Relaxed structures from a DFT study of CH2C(C)CCCH adsorbed on Ru(10-15)

They can include metastable forms and reference structures, such as a clean host or a free molecule. Learned potentials proposed many of the starting structures, and made any amorphous part.

A slab (C6H3Ru80), relaxed in rev-vdW-DF2 with the first 40 atoms held:
89
Lattice="12.5651 0 0 -1.1695 10.7792 0 0 0 22.5" pbc="T T F"
Ru 6.883 0.747 6
Ru 6.591 3.442 6
Ru 6.299 6.136 6
Ru 6.006 8.831 6
Ru 0.308 0.034 6.134
Ru 0.016 2.728 6.134
Ru -0.276 5.423 6.134
Ru -0.569 8.118 6.134
Ru 4.544 1.856 6.804
Ru 4.252 4.551 6.804
Ru 3.96 7.246 6.804
Ru 3.667 9.941 6.804
Ru 10.535 1.143 6.937
Ru 10.242 3.838 6.937
Ru 9.95 6.533 6.937
Ru 9.657 9.227 6.937
Ru 2.498 0.271 7.607
Ru 2.205 2.966 7.607
Ru 1.913 5.661 7.607
Ru 1.621 8.355 7.607
Ru 8.196 2.252 7.741
Ru 7.903 4.947 7.741
Ru 7.611 7.642 7.741
Ru 7.318 10.337 7.741
Ru 0.159 1.381 8.411
Ru -0.134 4.075 8.411
Ru -0.426 6.77 8.411
Ru -0.718 9.465 8.411
Ru 6.149 0.667 8.544
Ru 5.857 3.362 8.544
Ru 5.564 6.057 8.544
Ru 5.272 8.752 8.544
Ru 10.385 2.49 9.214
Ru 10.092 5.185 9.214
Ru 9.8 7.88 9.214
Ru 9.508 10.574 9.214
Ru 3.81 1.777 9.348
Ru 3.518 4.471 9.348
Ru 3.225 7.166 9.348
Ru 2.933 9.861 9.348
Ru 8.342 0.904 10.008
Ru 8.048 3.606 10.005
Ru 7.739 6.305 10.008
Ru 7.481 8.976 10.018
Ru 1.766 0.19 10.111
Ru 1.473 2.884 10.119
Ru 1.191 5.579 10.114
Ru 0.891 8.285 10.107
Ru 5.997 2 10.794
Ru 5.711 4.709 10.812
Ru 5.395 7.426 10.77
Ru 5.128 10.095 10.8
Ru 11.974 1.312 10.95
Ru 11.694 4.006 10.922
Ru 11.419 6.688 10.947
Ru 11.09 9.391 10.95
Ru 3.935 0.427 11.637
Ru 3.627 3.114 11.627
Ru 3.348 5.801 11.64
Ru 3.051 8.51 11.64
Ru 8.751 10.495 11.738
Ru 9.648 2.398 11.752
Ru 9.396 5.126 11.767
Ru 9.068 7.797 11.866
Ru 1.605 1.519 12.327
Ru 1.294 4.226 12.342
Ru 1.072 6.929 12.305
Ru 0.737 9.667 12.341
Ru 7.538 0.774 12.471
Ru 6.665 8.907 12.477
Ru 7.221 3.459 12.562
Ru 6.873 6.161 12.567
Ru 11.845 2.675 13.112
Ru 11.473 8.033 13.105
Ru 11.033 10.765 13.087
Ru 5.273 1.897 13.233
Ru 4.924 4.617 13.249
Ru 11.632 5.361 13.163
Ru 4.709 7.32 13.226
Ru 4.428 10.004 13.227
C 10.06 3.779 13.369
C 9.35 6.54 13.564
C 8.394 5.511 13.729
C 8.79 4.125 14.076
C 10.513 6.777 14.347
C 7.894 3.224 14.706
H 8.267 2.23 14.966
H 7.13 3.638 15.37
H 10.493 6.737 15.444

A slab (C6H3Ru80), relaxed in rev-vdW-DF2 with the first 40 atoms held:
89
Lattice="12.5651 0 0 -1.1695 10.7792 0 0 0 22.5" pbc="T T F"
Ru 6.883 0.747 6
Ru 6.591 3.442 6
Ru 6.299 6.136 6
Ru 6.006 8.831 6
Ru 0.308 0.034 6.134
Ru 0.016 2.728 6.134
Ru -0.276 5.423 6.134
Ru -0.569 8.118 6.134
Ru 4.544 1.856 6.804
Ru 4.252 4.551 6.804
Ru 3.96 7.246 6.804
Ru 3.667 9.941 6.804
Ru 10.535 1.143 6.937
Ru 10.242 3.838 6.937
Ru 9.95 6.533 6.937
Ru 9.657 9.227 6.937
Ru 2.498 0.271 7.607
Ru 2.205 2.966 7.607
Ru 1.913 5.661 7.607
Ru 1.621 8.355 7.607
Ru 8.196 2.252 7.741
Ru 7.903 4.947 7.741
Ru 7.611 7.642 7.741
Ru 7.318 10.337 7.741
Ru 0.159 1.381 8.411
Ru -0.134 4.075 8.411
Ru -0.426 6.77 8.411
Ru -0.718 9.465 8.411
Ru 6.149 0.667 8.544
Ru 5.857 3.362 8.544
Ru 5.564 6.057 8.544
Ru 5.272 8.752 8.544
Ru 10.385 2.49 9.214
Ru 10.092 5.185 9.214
Ru 9.8 7.88 9.214
Ru 9.508 10.574 9.214
Ru 3.81 1.777 9.348
Ru 3.518 4.471 9.348
Ru 3.225 7.166 9.348
Ru 2.933 9.861 9.348
Ru 8.332 0.886 10.014
Ru 8.076 3.604 9.988
Ru 7.764 6.293 10.007
Ru 7.465 8.992 10.008
Ru 1.765 0.192 10.123
Ru 1.486 2.881 10.124
Ru 1.175 5.585 10.109
Ru 0.896 8.272 10.112
Ru 6 2.006 10.767
Ru 5.686 4.73 10.802
Ru 5.417 7.395 10.797
Ru 5.096 10.074 10.757
Ru 11.996 1.327 10.927
Ru 11.688 3.998 10.946
Ru 11.382 6.707 10.944
Ru 11.103 9.398 10.943
Ru 3.911 0.421 11.637
Ru 3.335 5.818 11.631
Ru 3.648 3.149 11.651
Ru 9.347 5.121 11.716
Ru 9.038 7.798 11.737
Ru 3.06 8.512 11.66
Ru 9.638 2.401 11.759
Ru 8.752 10.482 11.816
Ru 1.594 1.535 12.349
Ru 1.304 4.232 12.326
Ru 0.974 6.934 12.332
Ru 0.753 9.588 12.327
Ru 7.283 3.547 12.434
Ru 7.517 0.818 12.505
Ru 6.972 6.239 12.471
Ru 6.653 8.912 12.469
Ru 11.932 2.737 13.14
Ru 11.613 5.356 13.09
Ru 11.315 8.081 13.091
Ru 11.013 10.744 13.11
Ru 4.736 7.326 13.23
Ru 4.43 10.018 13.22
Ru 5.272 1.96 13.253
Ru 5.089 4.623 13.339
C 10.428 0.932 13.39
C 8.29 2.022 13.977
C 9.737 1.963 14.133
C 7.193 2.776 14.36
C 6 3.331 14.78
C 10.624 2.89 14.851
H 10.168 3.833 15.18
H 11.253 2.428 15.627
H 5.635 3.329 15.818

A slab (C6H3Ru80), relaxed in rev-vdW-DF2 with the first 40 atoms held:
89
Lattice="12.5651 0 0 -1.1695 10.7792 0 0 0 22.5" pbc="T T F"
Ru 6.883 0.747 6
Ru 6.591 3.442 6
Ru 6.299 6.136 6
Ru 6.006 8.831 6
Ru 0.308 0.034 6.134
Ru 0.016 2.728 6.134
Ru -0.276 5.423 6.134
Ru -0.569 8.118 6.134
Ru 4.544 1.856 6.804
Ru 4.252 4.551 6.804
Ru 3.96 7.246 6.804
Ru 3.667 9.941 6.804
Ru 10.535 1.143 6.937
Ru 10.242 3.838 6.937
Ru 9.95 6.533 6.937
Ru 9.657 9.227 6.937
Ru 2.498 0.271 7.607
Ru 2.205 2.966 7.607
Ru 1.913 5.661 7.607
Ru 1.621 8.355 7.607
Ru 8.196 2.252 7.741
Ru 7.903 4.947 7.741
Ru 7.611 7.642 7.741
Ru 7.318 10.337 7.741
Ru 0.159 1.381 8.411
Ru -0.134 4.075 8.411
Ru -0.426 6.77 8.411
Ru -0.718 9.465 8.411
Ru 6.149 0.667 8.544
Ru 5.857 3.362 8.544
Ru 5.564 6.057 8.544
Ru 5.272 8.752 8.544
Ru 10.385 2.49 9.214
Ru 10.092 5.185 9.214
Ru 9.8 7.88 9.214
Ru 9.508 10.574 9.214
Ru 3.81 1.777 9.348
Ru 3.518 4.471 9.348
Ru 3.225 7.166 9.348
Ru 2.933 9.861 9.348
Ru 8.323 0.916 10.008
Ru 8.065 3.587 10.018
Ru 7.757 6.293 10.008
Ru 7.463 8.995 10.005
Ru 1.776 0.189 10.114
Ru 1.476 2.895 10.107
Ru 1.182 5.579 10.111
Ru 0.888 8.273 10.119
Ru 5.98 2.037 10.77
Ru 5.713 4.705 10.8
Ru 5.413 7.39 10.794
Ru 5.126 10.098 10.812
Ru 12.004 1.299 10.947
Ru 11.389 6.702 10.95
Ru 11.11 9.395 10.922
Ru 11.675 4.001 10.95
Ru 3.933 0.411 11.64
Ru 3.636 3.12 11.64
Ru 3.351 5.817 11.637
Ru 3.042 8.503 11.627
Ru 9.336 5.106 11.738
Ru 9.063 7.788 11.752
Ru 8.811 10.515 11.767
Ru 9.653 2.408 11.865
Ru 1.656 1.539 12.305
Ru 1.321 4.278 12.341
Ru 1.02 6.909 12.327
Ru 0.709 9.616 12.342
Ru 7.249 3.517 12.477
Ru 6.954 6.164 12.471
Ru 7.457 0.771 12.568
Ru 6.636 8.848 12.562
Ru 12.058 2.644 13.105
Ru 11.617 5.376 13.087
Ru 11.261 8.065 13.112
Ru 5.294 1.931 13.226
Ru 5.013 4.614 13.227
Ru 4.688 7.286 13.232
Ru 4.34 10.007 13.249
Ru 11.047 10.751 13.163
C 9.477 9.169 13.369
C 9.934 1.149 13.564
C 8.979 0.121 13.728
C 8.207 9.514 14.076
C 11.097 1.388 14.346
C 7.311 8.611 14.706
H 7.684 7.617 14.963
H 11.076 1.349 15.444
H 6.548 9.023 15.371

A slab (C6H3Ru80), relaxed in rev-vdW-DF2 with the first 40 atoms held:
89
Lattice="12.5651 0 0 -1.1695 10.7792 0 0 0 22.5" pbc="T T F"
Ru 6.883 0.747 6
Ru 6.591 3.442 6
Ru 6.299 6.136 6
Ru 6.006 8.831 6
Ru 0.308 0.034 6.134
Ru 0.016 2.728 6.134
Ru -0.276 5.423 6.134
Ru -0.569 8.118 6.134
Ru 4.544 1.856 6.804
Ru 4.252 4.551 6.804
Ru 3.96 7.246 6.804
Ru 3.667 9.941 6.804
Ru 10.535 1.143 6.937
Ru 10.242 3.838 6.937
Ru 9.95 6.533 6.937
Ru 9.657 9.227 6.937
Ru 2.498 0.271 7.607
Ru 2.205 2.966 7.607
Ru 1.913 5.661 7.607
Ru 1.621 8.355 7.607
Ru 8.196 2.252 7.741
Ru 7.903 4.947 7.741
Ru 7.611 7.642 7.741
Ru 7.318 10.337 7.741
Ru 0.159 1.381 8.411
Ru -0.134 4.075 8.411
Ru -0.426 6.77 8.411
Ru -0.718 9.465 8.411
Ru 6.149 0.667 8.544
Ru 5.857 3.362 8.544
Ru 5.564 6.057 8.544
Ru 5.272 8.752 8.544
Ru 10.385 2.49 9.214
Ru 10.092 5.185 9.214
Ru 9.8 7.88 9.214
Ru 9.508 10.574 9.214
Ru 3.81 1.777 9.348
Ru 3.518 4.471 9.348
Ru 3.225 7.166 9.348
Ru 2.933 9.861 9.348
Ru 8.343 0.909 10.013
Ru 8.067 3.61 10.026
Ru 7.764 6.285 10.029
Ru 7.448 8.986 9.999
Ru 1.769 0.187 10.122
Ru 1.466 2.886 10.12
Ru 1.186 5.579 10.122
Ru 0.885 8.281 10.116
Ru 5.989 2.023 10.805
Ru 5.699 4.7 10.796
Ru 5.421 7.412 10.812
Ru 5.128 10.091 10.803
Ru 11.681 3.996 10.945
Ru 11.391 6.682 10.943
Ru 11.13 9.391 10.943
Ru 11.971 1.28 10.958
Ru 3.938 0.437 11.633
Ru 3.633 3.119 11.635
Ru 3.347 5.811 11.64
Ru 3.05 8.509 11.632
Ru 9.63 2.39 11.741
Ru 9.069 7.78 11.715
Ru 8.766 10.551 11.736
Ru 9.297 5.103 11.863
Ru 1.565 1.527 12.349
Ru 1.3 4.221 12.338
Ru 1.017 6.922 12.335
Ru 0.72 9.633 12.343
Ru 7.52 0.855 12.479
Ru 7.237 3.494 12.483
Ru 6.917 6.184 12.486
Ru 6.645 8.906 12.6
Ru 11.904 2.659 13.095
Ru 11.618 5.308 13.102
Ru 11.367 8.044 13.126
Ru 5.296 1.939 13.241
Ru 5.003 4.627 13.236
Ru 4.709 7.33 13.24
C 8.56 9.144 13.182
Ru 4.43 10.029 13.233
Ru 11.045 10.762 13.156
C 9.688 5.346 13.963
C 9.978 6.671 14.22
C 9.483 9.183 14.336
H 9.283 4.675 14.729
C 10.071 7.915 14.681
C 9.851 10.449 14.933
H 10.235 0.432 14.96
H 10.483 10.399 15.827

A slab (C6H3Ru80), relaxed in rev-vdW-DF2 with the first 40 atoms held:
89
Lattice="12.5651 0 0 -1.1695 10.7792 0 0 0 22.5" pbc="T T F"
Ru 6.883 0.747 6
Ru 6.591 3.442 6
Ru 6.299 6.136 6
Ru 6.006 8.831 6
Ru 0.308 0.034 6.134
Ru 0.016 2.728 6.134
Ru -0.276 5.423 6.134
Ru -0.569 8.118 6.134
Ru 4.544 1.856 6.804
Ru 4.252 4.551 6.804
Ru 3.96 7.246 6.804
Ru 3.667 9.941 6.804
Ru 10.535 1.143 6.937
Ru 10.242 3.838 6.937
Ru 9.95 6.533 6.937
Ru 9.657 9.227 6.937
Ru 2.498 0.271 7.607
Ru 2.205 2.966 7.607
Ru 1.913 5.661 7.607
Ru 1.621 8.355 7.607
Ru 8.196 2.252 7.741
Ru 7.903 4.947 7.741
Ru 7.611 7.642 7.741
Ru 7.318 10.337 7.741
Ru 0.159 1.381 8.411
Ru -0.134 4.075 8.411
Ru -0.426 6.77 8.411
Ru -0.718 9.465 8.411
Ru 6.149 0.667 8.544
Ru 5.857 3.362 8.544
Ru 5.564 6.057 8.544
Ru 5.272 8.752 8.544
Ru 10.385 2.49 9.214
Ru 10.092 5.185 9.214
Ru 9.8 7.88 9.214
Ru 9.508 10.574 9.214
Ru 3.81 1.777 9.348
Ru 3.518 4.471 9.348
Ru 3.225 7.166 9.348
Ru 2.933 9.861 9.348
Ru 8.338 0.907 10.024
Ru 8.047 3.6 10.01
Ru 7.76 6.286 10.015
Ru 7.437 8.989 9.996
Ru 1.765 0.186 10.119
Ru 1.485 2.891 10.108
Ru 1.184 5.583 10.118
Ru 0.893 8.275 10.122
Ru 5.987 2.016 10.779
Ru 5.708 4.699 10.8
Ru 5.402 7.379 10.768
Ru 5.117 10.116 10.805
Ru 11.682 3.999 10.936
Ru 11.976 1.298 10.956
Ru 11.383 6.71 10.962
Ru 11.1 9.391 10.959
Ru 3.928 0.434 11.636
Ru 3.05 8.499 11.647
Ru 9.643 2.442 11.725
Ru 3.653 3.121 11.652
Ru 9.355 5.079 11.729
Ru 3.336 5.814 11.65
Ru 9.053 7.801 11.744
Ru 8.785 10.529 11.743
Ru 1.603 1.548 12.329
Ru 1.287 4.227 12.325
Ru 1.019 6.918 12.332
Ru 0.711 9.59 12.361
Ru 7.262 3.505 12.466
Ru 7.596 0.793 12.586
Ru 7.011 6.139 12.554
Ru 6.624 8.935 12.632
Ru 12.307 0.013 13.131
Ru 11.911 2.689 13.097
Ru 11.624 5.344 13.097
Ru 11.252 8.035 13.149
Ru 5.335 1.927 13.228
Ru 5.002 4.6 13.236
Ru 4.726 7.311 13.244
Ru 4.337 10.032 13.248
C 7.74 10.35 13.534
C 8.092 7.692 13.688
C 9.302 8.455 13.856
C 8.999 9.913 14.097
C 6.809 7.439 14.221
C 9.911 10.748 14.858
H 10.67 0.935 15.179
H 6.637 7.411 15.304
H 10.507 10.239 15.625
